Relaxed structures from a DFT study of these cases:
- tetraisopropoxohafnium adsorbed on a full inhibitor layer of butanethiol (bound by BuSH → C4H9* + S* + ½ H2; 2.7 per nm²) on bare W(110)
- the reaction [S]* + Hf(OiPr)4 → OiPr* + [S]Hf(OiPr)3* (Hf(OiPr)4 = tetraisopropoxohafnium) at a full inhibitor layer of butanethiol (bound by BuSH → C4H9* + S* + ½ H2; 2.7 per nm²) on bare W(110)
- the reaction Hf(OiPr)4 → Hf(OiPr)3* + OiPr* (Hf(OiPr)4 = tetraisopropoxohafnium) at a full inhibitor layer of butanethiol (bound by BuSH → C4H9* + S* + ½ H2; 2.7 per nm²) on bare W(110)
- the reaction Hf(OiPr)4 → C12H27HfO4* + H* (by C-H scission; Hf(OiPr)4 = tetraisopropoxohafnium) at a full inhibitor layer of butanethiol (bound by BuSH → C4H9* + S* + ½ H2; 2.7 per nm²) on bare W(110)
- tetraisopropoxohafnium adsorbed on a full inhibitor layer of butanethiol (bound by BuSH → C4H9* + S* + ½ H2; 2.7 per nm²), less one molecule per cell, on bare W(110)
- the reaction Hf(OiPr)4 → Hf(OiPr)3* + OiPr* (Hf(OiPr)4 = tetraisopropoxohafnium) at a full inhibitor layer of butanethiol (bound by BuSH → C4H9* + S* + ½ H2; 2.7 per nm²), less one molecule per cell, on bare W(110)
- the reaction Hf(OiPr)4 → C12H27HfO4* + H* (by C-H scission; Hf(OiPr)4 = tetraisopropoxohafnium) at a full inhibitor layer of butanethiol (bound by BuSH → C4H9* + S* + ½ H2; 2.7 per nm²), less one molecule per cell, on bare W(110)
- the reaction [S]* + Hf(OiPr)4 → OiPr* + [S]Hf(OiPr)3 (Hf(OiPr)4 = tetraisopropoxohafnium) at a full inhibitor layer of butanethiol (bound by BuSH → C4H9* + S* + ½ H2; 2.7 per nm²), less one molecule per cell, on bare W(110)

They can include metastable forms and reference structures, such as a clean host or a free molecule. Learned potentials proposed many of the starting structures, and made any amorphous part.

A slab (C24H55HfO4S3W84), relaxed in r2SCAN+rVV10 with the first 42 atoms held:
171
Lattice="12.9382 0 0 -5.9863 11.47 0 0 0 30" pbc="T T F"
W 3.862 0.273 6
W 11.586 0.819 6
W 6.373 1.365 6
W 1.159 1.912 6
W 8.883 2.458 6
W 3.669 3.004 6
W -1.545 3.55 6
W 6.179 4.096 6
W 0.965 4.643 6
W 8.69 5.189 6
W 3.476 5.735 6
W -1.738 6.281 6
W 5.986 6.827 6
W 0.772 7.374 6
W 8.497 7.92 6
W 3.283 8.466 6
W -1.931 9.012 6
W 5.793 9.558 6
W 0.579 10.104 6
W -4.635 10.651 6
W 3.09 11.197 6
W 0 0 8.235
W 7.724 0.546 8.235
W 2.51 1.092 8.235
W 10.235 1.639 8.235
W 5.021 2.185 8.235
W -0.193 2.731 8.235
W 7.531 3.277 8.235
W 2.317 3.823 8.235
W 10.042 4.37 8.235
W 4.828 4.916 8.235
W -0.386 5.462 8.235
W 7.338 6.008 8.235
W 2.124 6.554 8.235
W -3.09 7.101 8.235
W 4.635 7.647 8.235
W -0.579 8.193 8.235
W 7.145 8.739 8.235
W 1.931 9.285 8.235
W -3.283 9.832 8.235
W 4.441 10.378 8.235
W -0.772 10.924 8.235
W -1.541 3.545 10.415
W 0.57 10.12 10.436
W 3.886 0.277 10.463
W 11.593 0.82 10.465
W 6.376 1.381 10.473
W 1.174 1.903 10.467
W 8.882 2.457 10.48
W 3.683 3.019 10.509
W 6.16 4.083 10.525
W 0.965 4.639 10.453
W 8.679 5.197 10.482
W 3.463 5.727 10.5
W -1.75 6.283 10.502
W 5.962 6.813 10.451
W 0.767 7.367 10.479
W 8.486 7.921 10.479
W 3.281 8.462 10.457
W -1.953 8.996 10.484
W 5.805 9.558 10.459
W -4.626 10.657 10.48
W 3.095 11.201 10.464
W 7.792 0.521 12.627
W 2.573 1.099 12.607
W -0.223 2.755 12.598
W 10.104 4.292 12.602
W 7.299 6.036 12.628
W 4.606 7.686 12.62
W -0.572 8.242 12.65
W 7.122 8.706 12.618
W 1.916 9.231 12.597
W 4.478 10.431 12.616
W -0.747 10.921 12.57
W 10.264 1.615 12.707
W 7.544 3.264 12.661
W 2.302 3.871 12.677
W -0.37 5.462 12.673
W 2.12 6.56 12.697
W -3.105 7.08 12.733
W -3.31 9.821 12.724
W -5.949 11.451 12.672
W 5.074 2.196 12.847
W 4.776 4.905 12.874
S 8.548 4.831 14.348
C 2.88 7.918 14.339
C 9.479 0.32 14.389
S 1.325 2.235 14.382
S -1.338 6.852 14.436
H 2.583 9.061 14.366
C -5.019 9.976 14.383
H 4.014 8.043 14.528
H 10.66 2.213 14.622
H 8.403 0.146 14.663
H 7.269 9.136 14.748
H -2.753 9.821 14.656
H 3.98 10.808 14.677
H -5.618 10.887 14.688
O 5.157 2.181 14.916
H 6.923 1.22 15.015
H -0.776 10.928 14.952
O 4.709 4.958 15.065
H 6.435 7.053 15.122
C 10.085 1.427 15.241
C -3.741 9.973 15.229
Hf 3.364 3.38 15.495
H 1.277 7.372 15.643
C 6.051 1.328 15.673
H 9.289 2.034 15.683
C 2.35 7.56 15.736
H -3.59 10.963 15.664
H -3.905 7.915 15.787
H 11.662 0.121 15.855
H 6.558 4.684 15.907
C -0.55 11.44 15.904
H -0.428 3.959 16.023
C 5.667 5.286 16.102
H 2.82 6.638 16.087
C 6.05 6.746 16.096
H 2.139 9.623 16.244
C 11.073 0.936 16.292
H 5.189 7.374 16.342
C -3.745 8.874 16.29
H 0.145 10.79 16.442
H 4.51 0.071 16.463
H 11.778 1.732 16.53
H -1.594 8.703 16.489
O 2.144 4.443 16.566
C 2.57 8.723 16.705
H 7.01 2.921 16.778
H 0.793 5.932 16.843
H 6.829 6.915 16.843
H 3.646 8.919 16.799
O 3.346 1.961 16.903
H -4.615 9.043 16.938
H 0.973 0.866 17.045
C 6.538 1.955 16.962
C -0.18 4.06 17.082
C -2.474 8.82 17.125
C 1.035 4.952 17.268
H 3.615 11.191 17.33
H 7.295 1.293 17.392
H 0.022 3.072 17.502
C 5.1 4.939 17.472
C 10.366 0.467 17.556
H 4.738 3.909 17.557
H -1.044 4.486 17.6
H 5.735 2.064 17.686
H 4.279 5.609 17.727
H -2.341 9.726 17.719
H -2.502 7.969 17.81
C 1.57 0.695 17.943
H -3.947 11.182 17.868
H 0.885 8.311 18.002
H 9.878 1.306 18.058
C 2.621 1.787 18.098
C 1.953 8.532 18.08
H 5.888 5.045 18.221
H 11.072 0.02 18.26
H 2.101 2.721 18.329
H 2.423 7.709 18.619
H 2.065 9.434 18.688
H 0.9 0.683 18.807
C 1.344 5.148 18.751
H 2.335 5.58 18.889
H 4.142 0.566 19.029
C 3.567 1.47 19.248
H 0.611 5.822 19.199
H 1.309 4.204 19.298
H 4.269 2.291 19.415
H 3.01 1.308 20.174

A slab (C24H55HfO4S3W84), relaxed in r2SCAN+rVV10 with the first 42 atoms held:
171
Lattice="12.9382 0 0 -5.9863 11.47 0 0 0 30" pbc="T T F"
W 3.862 0.273 6
W 11.586 0.819 6
W 6.373 1.365 6
W 1.159 1.912 6
W 8.883 2.458 6
W 3.669 3.004 6
W -1.545 3.55 6
W 6.179 4.096 6
W 0.965 4.643 6
W 8.69 5.189 6
W 3.476 5.735 6
W -1.738 6.281 6
W 5.986 6.827 6
W 0.772 7.374 6
W 8.497 7.92 6
W 3.283 8.466 6
W -1.931 9.012 6
W 5.793 9.558 6
W 0.579 10.104 6
W -4.635 10.651 6
W 3.09 11.197 6
W 0 0 8.235
W 7.724 0.546 8.235
W 2.51 1.092 8.235
W 10.235 1.639 8.235
W 5.021 2.185 8.235
W -0.193 2.731 8.235
W 7.531 3.277 8.235
W 2.317 3.823 8.235
W 10.042 4.37 8.235
W 4.828 4.916 8.235
W -0.386 5.462 8.235
W 7.338 6.008 8.235
W 2.124 6.554 8.235
W -3.09 7.101 8.235
W 4.635 7.647 8.235
W -0.579 8.193 8.235
W 7.145 8.739 8.235
W 1.931 9.285 8.235
W -3.283 9.832 8.235
W 4.441 10.378 8.235
W -0.772 10.924 8.235
W -1.54 3.544 10.414
W 5.96 6.814 10.448
W 0.57 10.121 10.436
W 3.887 0.277 10.462
W 11.593 0.819 10.465
W 6.377 1.383 10.474
W 1.175 1.903 10.465
W 8.881 2.457 10.481
W 3.683 3.019 10.509
W 6.161 4.083 10.525
W 0.965 4.639 10.454
W 8.678 5.198 10.479
W 3.462 5.727 10.5
W -1.75 6.283 10.503
W 0.766 7.367 10.481
W 8.487 7.92 10.481
W 3.281 8.463 10.457
W -1.954 8.994 10.485
W 5.805 9.558 10.458
W -4.625 10.655 10.48
W 3.095 11.202 10.465
W 7.79 0.525 12.628
W 2.575 1.1 12.604
W -0.221 2.754 12.599
W 10.11 4.286 12.595
W 7.288 6.037 12.624
W 4.605 7.685 12.62
W -0.573 8.244 12.649
W 7.12 8.705 12.616
W 1.917 9.234 12.596
W 4.476 10.43 12.616
W -0.748 10.921 12.57
W 10.264 1.614 12.707
W 7.548 3.274 12.664
W 2.301 3.871 12.677
W -0.372 5.46 12.676
W 2.119 6.561 12.696
W -3.109 7.066 12.742
W -3.311 9.819 12.723
W -5.948 11.452 12.669
W 5.075 2.198 12.848
W 4.776 4.907 12.873
S 8.581 4.891 14.34
C 2.88 7.922 14.338
C 9.48 0.319 14.39
S 1.327 2.231 14.38
S -1.327 6.862 14.439
H 2.586 9.064 14.365
C -5.022 9.978 14.38
H 4.013 8.043 14.531
H 10.675 2.2 14.629
H 8.404 0.145 14.666
H 7.264 9.139 14.744
H -2.758 9.816 14.657
H 3.979 10.806 14.676
H -5.62 10.89 14.685
O 5.155 2.18 14.917
H -0.789 10.927 14.948
H 6.918 1.213 15.014
O 4.707 4.959 15.063
H 6.439 7.049 15.122
C 10.089 1.422 15.246
C -3.746 9.974 15.228
Hf 3.361 3.381 15.494
H 1.268 7.372 15.626
C 6.047 1.323 15.672
H 9.296 2.034 15.684
C 2.34 7.559 15.729
H -3.592 10.964 15.662
H -3.912 7.916 15.789
H 11.657 0.107 15.868
H 6.559 4.676 15.895
C -0.558 11.437 15.901
H -0.413 3.974 15.969
C 5.67 5.278 16.096
H 2.807 6.638 16.082
C 6.055 6.739 16.095
H 2.145 9.626 16.23
C 11.066 0.922 16.303
H 5.195 7.366 16.344
C -3.755 8.877 16.292
H 0.137 10.783 16.435
H 4.504 0.068 16.464
H -1.605 8.707 16.5
H 11.771 1.714 16.552
O 2.14 4.444 16.564
C 2.548 8.721 16.704
H 7.009 2.911 16.781
H 0.798 5.943 16.83
H 6.836 6.904 16.841
H 3.623 8.901 16.833
O 3.347 1.966 16.905
H -4.628 9.045 16.935
H 0.963 0.907 17.04
C 6.536 1.945 16.963
C -0.198 4.081 17.035
C -2.488 8.823 17.132
C 1.022 4.958 17.251
H 3.593 11.179 17.322
H 7.293 1.281 17.39
H -0.022 3.095 17.47
H -1.073 4.523 17.519
C 5.107 4.928 17.468
C 10.347 0.449 17.559
H 4.745 3.898 17.551
H 5.734 2.053 17.688
H 4.288 5.598 17.728
H -2.358 9.729 17.727
H -2.518 7.972 17.817
C 1.553 0.723 17.94
H 0.814 8.339 17.942
H -3.981 11.202 17.863
H 9.859 1.287 18.062
C 2.622 1.796 18.101
C 1.882 8.541 18.059
H 5.899 5.031 18.214
H 2.12 2.738 18.34
H 5.058 11.463 18.265
H 2.318 7.712 18.615
C 1.307 5.141 18.741
H 1.987 9.442 18.669
H 0.879 0.72 18.801
H 2.297 5.567 18.9
H 4.126 0.544 19.02
C 3.566 1.455 19.246
H 0.569 5.815 19.181
H 1.257 4.192 19.279
H 4.28 2.263 19.42
H 3.007 1.294 20.171

A slab (C12H27S3W84), relaxed in r2SCAN+rVV10 with the first 42 atoms held:
126
Lattice="12.9382 0 0 -5.9863 11.47 0 0 0 25" pbc="T T F"
W 3.862 0.273 6
W 11.586 0.819 6
W 6.373 1.365 6
W 1.159 1.912 6
W 8.883 2.458 6
W 3.669 3.004 6
W -1.545 3.55 6
W 6.179 4.096 6
W 0.965 4.643 6
W 8.69 5.189 6
W 3.476 5.735 6
W -1.738 6.281 6
W 5.986 6.827 6
W 0.772 7.374 6
W 8.497 7.92 6
W 3.283 8.466 6
W -1.931 9.012 6
W 5.793 9.558 6
W 0.579 10.104 6
W -4.635 10.651 6
W 3.09 11.197 6
W 0 0 8.235
W 7.724 0.546 8.235
W 2.51 1.092 8.235
W 10.235 1.639 8.235
W 5.021 2.185 8.235
W -0.193 2.731 8.235
W 7.531 3.277 8.235
W 2.317 3.823 8.235
W 10.042 4.37 8.235
W 4.828 4.916 8.235
W -0.386 5.462 8.235
W 7.338 6.008 8.235
W 2.124 6.554 8.235
W -3.09 7.101 8.235
W 4.635 7.647 8.235
W -0.579 8.193 8.235
W 7.145 8.739 8.235
W 1.931 9.285 8.235
W -3.283 9.832 8.235
W 4.441 10.378 8.235
W -0.772 10.924 8.235
W -1.547 3.554 10.422
W 5.972 6.838 10.432
W 3.877 0.248 10.451
W 11.601 0.825 10.476
W 6.385 1.37 10.473
W 1.16 1.892 10.485
W 8.875 2.481 10.467
W 3.671 2.992 10.474
W 6.176 4.105 10.483
W 0.976 4.633 10.465
W 8.682 5.204 10.488
W 3.472 5.733 10.485
W -1.747 6.282 10.498
W 0.778 7.37 10.493
W 8.487 7.929 10.478
W 3.277 8.465 10.478
W -1.936 8.997 10.483
W 5.811 9.58 10.488
W 0.586 10.104 10.461
W -4.624 10.656 10.494
W 3.092 11.204 10.471
W 7.739 0.539 12.61
W 2.584 1.093 12.632
W 10.286 1.647 12.633
W 5.054 2.197 12.625
W -0.24 2.826 12.632
W 4.808 4.876 12.616
W 7.134 8.692 12.629
W 4.458 10.379 12.622
W -0.774 10.93 12.595
W 7.525 3.266 12.687
W 2.33 3.817 12.656
W 10.085 4.278 12.665
W -0.402 5.47 12.653
W 7.279 6.038 12.661
W 2.138 6.546 12.718
W -3.117 7.093 12.698
W 4.646 7.657 12.658
W -0.565 8.261 12.656
W 1.962 9.288 12.674
W -3.32 9.846 12.723
W 12.897 0.071 12.839
C 11.1 0.217 14.44
S 1.266 2.103 14.374
S 8.494 4.852 14.381
S -1.396 6.854 14.409
C 2.968 7.801 14.398
C -4.938 9.885 14.39
H 10.377 1.135 14.49
H 4.328 10.84 14.542
H 1.702 5.973 14.658
H 4.063 7.917 14.675
H 2.542 8.806 14.702
H 7.362 9.016 14.723
H -2.693 9.827 14.712
H -5.551 10.763 14.715
C 2.357 6.71 15.263
C -3.683 9.921 15.273
H 3.147 6.058 15.645
H -3.599 10.913 15.728
H -3.722 7.851 15.842
C 11.595 0.272 15.924
H 0.691 7.868 15.94
H -0.302 0.598 15.986
H 5.877 9.604 16.086
C -3.657 8.826 16.335
H 11.023 1.044 16.449
C 1.451 7.214 16.377
H 0.205 5.446 16.487
H -1.509 8.818 16.596
H 4.353 10.187 16.709
C 5.424 10.419 16.66
H 2.058 7.835 17.046
H -4.558 8.929 16.951
C 0.8 6.078 17.151
C -2.412 8.904 17.205
H 1.553 5.447 17.63
H -2.366 9.854 17.742
H 0.137 6.461 17.928
H -2.396 8.098 17.94
H 7.08 10.699 18.03
C 6.012 10.466 18.063
H 5.893 9.512 18.578
H 5.528 11.237 18.666

A slab (C24H55HfO4S3W84), relaxed in r2SCAN+rVV10 with the first 42 atoms held:
171
Lattice="12.9382 0 0 -5.9863 11.47 0 0 0 30" pbc="T T F"
W 3.862 0.273 6
W 11.586 0.819 6
W 6.373 1.365 6
W 1.159 1.912 6
W 8.883 2.458 6
W 3.669 3.004 6
W -1.545 3.55 6
W 6.179 4.096 6
W 0.965 4.643 6
W 8.69 5.189 6
W 3.476 5.735 6
W -1.738 6.281 6
W 5.986 6.827 6
W 0.772 7.374 6
W 8.497 7.92 6
W 3.283 8.466 6
W -1.931 9.012 6
W 5.793 9.558 6
W 0.579 10.104 6
W -4.635 10.651 6
W 3.09 11.197 6
W 0 0 8.235
W 7.724 0.546 8.235
W 2.51 1.092 8.235
W 10.235 1.639 8.235
W 5.021 2.185 8.235
W -0.193 2.731 8.235
W 7.531 3.277 8.235
W 2.317 3.823 8.235
W 10.042 4.37 8.235
W 4.828 4.916 8.235
W -0.386 5.462 8.235
W 7.338 6.008 8.235
W 2.124 6.554 8.235
W -3.09 7.101 8.235
W 4.635 7.647 8.235
W -0.579 8.193 8.235
W 7.145 8.739 8.235
W 1.931 9.285 8.235
W -3.283 9.832 8.235
W 4.441 10.378 8.235
W -0.772 10.924 8.235
W -1.559 3.549 10.442
W 5.978 6.836 10.422
W 3.898 0.275 10.465
W 11.591 0.817 10.491
W 6.384 1.364 10.466
W 1.16 1.9 10.465
W 8.878 2.456 10.499
W 3.667 2.995 10.47
W 6.153 4.081 10.479
W 0.968 4.635 10.466
W 8.685 5.197 10.473
W 3.467 5.735 10.479
W -1.745 6.277 10.491
W 0.779 7.372 10.483
W 8.495 7.926 10.456
W 3.286 8.477 10.476
W -1.93 9.006 10.469
W 5.803 9.569 10.466
W 0.596 10.125 10.47
W -4.628 10.66 10.491
W 3.099 11.206 10.492
W 2.58 1.109 12.593
W -0.258 2.809 12.636
W 7.481 3.265 12.609
W 2.287 3.84 12.627
W 4.781 4.909 12.576
W -0.407 5.458 12.649
W 7.32 6.04 12.623
W 4.645 7.691 12.636
W -0.556 8.232 12.64
W 7.139 8.685 12.595
W 1.966 9.28 12.627
W -0.756 10.933 12.597
W 0.059 0.032 12.714
W 10.276 1.625 12.71
W 10.049 4.29 12.725
W 2.137 6.554 12.714
W -3.093 7.109 12.65
W -3.286 9.837 12.703
W 4.506 10.421 12.707
W 7.707 0.55 12.785
W 5.001 2.235 12.896
C -4.95 9.878 14.334
S 1.125 1.856 14.353
S 8.301 4.776 14.437
S -1.418 6.822 14.408
C 2.968 7.853 14.36
H 4.063 7.991 14.634
H 7.321 8.999 14.606
H 10.449 1.115 14.653
H 1.695 6.033 14.655
H 2.511 8.851 14.651
H -2.741 9.639 14.724
H -5.552 10.745 14.691
C 4.583 11.421 14.69
O 4.892 2.364 14.8
H -0.931 11.368 14.812
H 3.572 11.077 14.947
O 7.65 0.621 15.006
H -0.037 9.803 15.091
H 3.194 3.442 15.212
H 5.031 5.044 15.152
C 2.401 6.747 15.23
C -3.733 9.794 15.262
Hf 8.571 2.458 15.368
H 3.214 6.093 15.532
C -0.346 10.754 15.53
C 4.136 3.149 15.712
H -3.928 7.706 15.707
H -1.105 3.788 15.812
H -3.603 10.756 15.768
H 12.41 0.125 15.909
H 5.842 9.14 15.91
C 4.921 4.4 16.042
C 5.385 11.261 15.992
C 6.796 0.091 16.055
H 0.712 7.73 16.141
C -3.865 8.646 16.266
H -1.042 10.549 16.346
O 10.209 2.691 16.369
H 5.919 4.134 16.38
C 1.596 7.164 16.451
H 2.128 9.922 16.491
H 6.388 0.958 16.575
H 3.268 1.403 16.615
H 0.631 5.244 16.636
H 4.283 9.518 16.588
C 5.328 9.849 16.564
H 10.932 0.466 16.735
C -1.66 3.548 16.733
H 9.983 5.275 16.66
H 4.422 4.983 16.82
H -1.78 8.381 16.806
H 8.117 8.766 16.782
C 3.799 2.306 16.926
O 7.503 2.782 16.985
C 1.673 10.764 17.012
H 2.216 7.831 17.058
H -0.253 1.979 17.239
C -2.21 4.837 17.326
C 1.201 5.939 17.257
C -2.74 8.58 17.287
H 2.471 11.387 17.426
H 4.709 2.02 17.455
H -1.417 5.57 17.46
H 3.153 2.863 17.609
H 2.089 5.409 17.615
C -0.74 2.833 17.709
H 7.837 5.252 17.814
H -2.659 9.517 17.847
H 1.075 10.372 17.839
H -2.923 7.777 18.003
C 5.902 9.799 17.975
H 6.918 10.203 18.002
H 0.036 3.511 18.07
H 0.595 6.2 18.125
C 7.786 3.148 18.325
H 10.266 4.647 18.298
H 5.937 8.778 18.363
H 8.867 3.027 18.48
H 11.623 2.48 18.57
C 7.412 4.601 18.58
H 6.327 4.727 18.576
H 5.299 10.401 18.659
H 7.317 1.178 19.094
H 5.977 2.334 19.187
C 7.058 2.219 19.286
H 7.789 4.922 19.554
H 7.331 2.455 20.317

A slab (C24H55HfO4S3W84), relaxed in r2SCAN+rVV10 with the first 42 atoms held:
171
Lattice="12.9382 0 0 -5.9863 11.47 0 0 0 30" pbc="T T F"
W 3.862 0.273 6
W 11.586 0.819 6
W 6.373 1.365 6
W 1.159 1.912 6
W 8.883 2.458 6
W 3.669 3.004 6
W -1.545 3.55 6
W 6.179 4.096 6
W 0.965 4.643 6
W 8.69 5.189 6
W 3.476 5.735 6
W -1.738 6.281 6
W 5.986 6.827 6
W 0.772 7.374 6
W 8.497 7.92 6
W 3.283 8.466 6
W -1.931 9.012 6
W 5.793 9.558 6
W 0.579 10.104 6
W -4.635 10.651 6
W 3.09 11.197 6
W 0 0 8.235
W 7.724 0.546 8.235
W 2.51 1.092 8.235
W 10.235 1.639 8.235
W 5.021 2.185 8.235
W -0.193 2.731 8.235
W 7.531 3.277 8.235
W 2.317 3.823 8.235
W 10.042 4.37 8.235
W 4.828 4.916 8.235
W -0.386 5.462 8.235
W 7.338 6.008 8.235
W 2.124 6.554 8.235
W -3.09 7.101 8.235
W 4.635 7.647 8.235
W -0.579 8.193 8.235
W 7.145 8.739 8.235
W 1.931 9.285 8.235
W -3.283 9.832 8.235
W 4.441 10.378 8.235
W -0.772 10.924 8.235
W -1.555 3.553 10.436
W 5.973 6.837 10.427
W 3.899 0.278 10.469
W 11.6 0.821 10.485
W 6.386 1.36 10.471
W 1.155 1.887 10.482
W 8.876 2.46 10.492
W 3.666 2.989 10.472
W 6.155 4.076 10.48
W 0.972 4.636 10.459
W 8.684 5.201 10.472
W 3.469 5.731 10.477
W -1.747 6.283 10.484
W 0.777 7.373 10.481
W 8.489 7.93 10.46
W 3.278 8.469 10.476
W -1.923 9.011 10.469
W 5.817 9.578 10.479
W 0.602 10.124 10.481
W -4.617 10.658 10.483
W 3.095 11.208 10.481
W 2.558 1.108 12.606
W -0.237 2.844 12.628
W 7.489 3.254 12.61
W 2.295 3.836 12.623
W 4.788 4.899 12.578
W -0.409 5.465 12.64
W 7.319 6.031 12.63
W -3.1 7.12 12.642
W -0.565 8.245 12.636
W 7.139 8.676 12.607
W 4.452 10.353 12.608
W -0.75 10.934 12.605
W 10.287 1.644 12.688
W 10.056 4.306 12.717
W 2.13 6.548 12.716
W 4.641 7.66 12.651
W 1.972 9.263 12.655
W -3.31 9.86 12.691
W 12.883 0.061 12.842
W 7.757 0.536 12.804
W 5.008 2.224 12.9
S 1.121 1.875 14.373
S 8.311 4.774 14.433
S -1.433 6.824 14.392
C 2.945 7.749 14.431
C -4.892 9.84 14.355
C 11.206 0.045 14.452
H 10.713 1.121 14.533
H 4.273 10.835 14.463
H 1.592 5.96 14.552
H 7.363 8.98 14.636
H 4.04 7.826 14.705
H 2.527 8.749 14.736
H -5.471 10.724 14.7
O 4.917 2.349 14.803
H -2.696 9.599 14.778
H -0.815 11.405 14.83
O 7.832 0.577 15.031
H 0.046 9.825 15.109
H 5.033 5.02 15.197
C 2.286 6.628 15.212
Hf 8.69 2.46 15.334
H 3.212 3.397 15.25
C -3.679 9.767 15.302
H 3.041 5.919 15.545
C -0.238 10.783 15.547
C 4.162 3.109 15.735
H -0.999 3.821 15.679
H -3.927 7.692 15.792
H -3.56 10.737 15.795
H 5.902 9.164 15.914
C 5.596 11.316 15.955
C 6.926 0.095 16.07
H 12.626 0.123 16.136
C 4.936 4.363 16.078
H 0.812 7.926 16.096
O 10.344 2.718 16.318
C -3.833 8.643 16.329
H 4.28 9.664 16.299
H 5.94 4.101 16.406
C 1.395 7.044 16.378
H -0.932 10.597 16.371
C 5.332 9.908 16.476
H 10.997 0.548 16.555
H 6.539 0.986 16.566
H 3.314 1.344 16.619
C -1.51 3.582 16.625
H -2.771 5.341 16.595
H 0.666 6.253 16.573
H 2.171 9.878 16.563
H -1.744 8.358 16.832
C 3.85 2.24 16.938
H 4.435 4.931 16.867
H 8.157 8.798 16.856
O 7.638 2.799 16.962
H -0.078 2.022 17.102
C 1.756 10.757 17.055
C -2.029 4.872 17.242
C -2.692 8.575 17.331
H 4.771 1.943 17.442
H -1.212 5.583 17.381
H 3.028 8.014 17.445
H 2.581 11.353 17.457
H 3.22 2.783 17.647
C -0.532 2.896 17.565
C 2.222 7.301 17.632
H 8.027 5.287 17.7
H 0.27 3.589 17.832
H -2.587 9.518 17.874
H 1.136 10.42 17.89
H 2.681 6.374 17.986
C 5.638 9.801 17.963
H -2.868 7.785 18.063
H 10.458 4.675 18.217
H 6.675 10.076 18.174
C 7.926 3.205 18.287
H 5.483 8.784 18.331
H 1.605 7.698 18.44
H -1.043 2.59 18.482
H 9.004 3.064 18.45
C 7.588 4.676 18.491
H 6.507 4.829 18.485
H 4.999 10.471 18.544
H 7.407 1.274 19.117
H 6.093 2.463 19.157
C 7.17 2.327 19.273
H 7.976 5.022 19.452
H 7.437 2.59 20.299

A slab (C12H27S3W84), relaxed in r2SCAN+rVV10 with the first 42 atoms held:
126
Lattice="12.9382 0 0 -5.9863 11.47 0 0 0 25" pbc="T T F"
W 3.862 0.273 6
W 11.586 0.819 6
W 6.373 1.365 6
W 1.159 1.912 6
W 8.883 2.458 6
W 3.669 3.004 6
W -1.545 3.55 6
W 6.179 4.096 6
W 0.965 4.643 6
W 8.69 5.189 6
W 3.476 5.735 6
W -1.738 6.281 6
W 5.986 6.827 6
W 0.772 7.374 6
W 8.497 7.92 6
W 3.283 8.466 6
W -1.931 9.012 6
W 5.793 9.558 6
W 0.579 10.104 6
W -4.635 10.651 6
W 3.09 11.197 6
W 0 0 8.235
W 7.724 0.546 8.235
W 2.51 1.092 8.235
W 10.235 1.639 8.235
W 5.021 2.185 8.235
W -0.193 2.731 8.235
W 7.531 3.277 8.235
W 2.317 3.823 8.235
W 10.042 4.37 8.235
W 4.828 4.916 8.235
W -0.386 5.462 8.235
W 7.338 6.008 8.235
W 2.124 6.554 8.235
W -3.09 7.101 8.235
W 4.635 7.647 8.235
W -0.579 8.193 8.235
W 7.145 8.739 8.235
W 1.931 9.285 8.235
W -3.283 9.832 8.235
W 4.441 10.378 8.235
W -0.772 10.924 8.235
W -1.547 3.553 10.422
W 5.972 6.837 10.433
W 3.877 0.248 10.451
W 11.601 0.825 10.475
W 6.385 1.371 10.474
W 1.161 1.893 10.485
W 8.875 2.481 10.466
W 3.671 2.992 10.474
W 6.176 4.106 10.482
W 0.976 4.633 10.463
W 8.681 5.203 10.489
W 3.472 5.731 10.485
W -1.747 6.282 10.498
W 0.777 7.371 10.493
W 8.487 7.93 10.478
W 3.277 8.465 10.478
W -1.935 8.998 10.484
W 5.81 9.579 10.489
W 0.586 10.104 10.461
W -4.623 10.655 10.491
W 3.093 11.203 10.472
W 7.74 0.538 12.61
W 2.584 1.091 12.631
W 10.285 1.648 12.632
W 5.054 2.196 12.624
W -0.24 2.826 12.632
W 4.809 4.876 12.617
W -0.401 5.468 12.649
W 7.133 8.693 12.63
W 4.46 10.378 12.624
W -0.773 10.927 12.596
W 7.526 3.264 12.687
W 2.331 3.818 12.656
W 10.082 4.28 12.667
W 7.279 6.039 12.663
W 2.136 6.549 12.719
W -3.119 7.095 12.697
W 4.644 7.657 12.66
W -0.566 8.261 12.658
W 1.964 9.288 12.674
W -3.321 9.848 12.724
W 12.899 0.068 12.832
C 11.103 0.229 14.439
S 1.279 2.12 14.368
S 8.484 4.843 14.383
S -1.399 6.838 14.406
C 2.963 7.799 14.401
C -4.94 9.889 14.391
H 10.373 1.141 14.488
H 4.34 10.847 14.55
H 1.659 5.989 14.627
H 4.055 7.901 14.688
H 2.544 8.81 14.697
H 7.363 9.021 14.729
H -2.693 9.842 14.703
H -5.553 10.769 14.711
C 2.314 6.716 15.25
C -3.682 9.931 15.269
H 3.082 6.051 15.652
H -3.6 10.924 15.722
H -3.711 7.862 15.839
C 11.615 0.304 15.916
H 0.711 7.974 15.902
H -0.274 0.606 15.966
H 5.851 9.635 16.12
C 1.392 7.241 16.345
C -3.64 8.837 16.331
H 11.066 1.102 16.429
H -1.489 8.848 16.553
H 0.768 6.424 16.717
H 4.339 10.267 16.725
C 5.415 10.471 16.678
H -4.532 8.939 16.959
H 2.783 8.709 17.137
C -2.381 8.918 17.18
C 2.179 7.869 17.487
H -2.335 9.864 17.725
H 2.854 7.143 17.948
H -2.343 8.105 17.906
C 5.995 10.529 18.083
H 7.071 10.72 18.054
H 1.508 8.244 18.261
H 5.834 9.592 18.618
H 5.536 11.332 18.664
